Relaxed crystal structures

MgMn2Ge2 (I4/mmm), relaxed in r2SCAN:
{"group": "I4/mmm", "cell": {"a": 4.055, "c": 10.692}, "sites": [["Mg", "2a", 0, 0, 0], ["Mn", "4d", 0, 0.5, 0.25], ["Ge", "4e", 0, 0, 0.3866]]}

LiMn2Ge2 (I4/mmm), relaxed in r2SCAN:
{"group": "I4/mmm", "cell": {"a": 4.03, "c": 10.858}, "sites": [["Li", "2a", 0, 0, 0], ["Mn", "4d", 0, 0.5, 0.25], ["Ge", "4e", 0, 0, 0.3894]]}

Mg2MnGe2 (Cmcm), relaxed in r2SCAN:
{"group": "Cmcm", "cell": {"a": 4.084, "b": 22.592, "c": 3.999}, "sites": [["Mg", "4c", 0, 0.441, 0.25], ["Mg", "4c", 0, 0.1562, 0.25], ["Mn", "4c", 0, 0.7498, 0.25], ["Ge", "4c", 0, 0.0357, 0.25], ["Ge", "4c", 0, 0.3208, 0.25]]}

Ca2MnGe2 (C2/m), relaxed in r2SCAN:
{"group": "C2/m", "cell": {"a": 11.101, "b": 4.425, "c": 10.516, "beta": 119.55}, "sites": [["Ca", "4i", -0.0071, 0, 0.3217], ["Ca", "4i", 0.1816, 0, 0.1041], ["Mn", "4i", 0.2795, 0, 0.6266], ["Ge", "4i", 0.3628, 0, 0.4365], ["Ge", "4i", 0.4876, 0, 0.1183]]}

Ca2MnGe2 (I41/amd), relaxed in r2SCAN:
{"group": "I4_1/amd", "origin": 1, "cell": {"a": 4.268, "c": 49.9}, "sites": [["Ca", "8e", 0, 0, 0.1544], ["Ca", "8e", 0, 0, 0.297], ["Mn", "4a", 0, 0, 0], ["Mn", "4b", 0, 0, 0.5], ["Ge", "8e", 0, 0, 0.3594], ["Ge", "8e", 0, 0, 0.219]]}
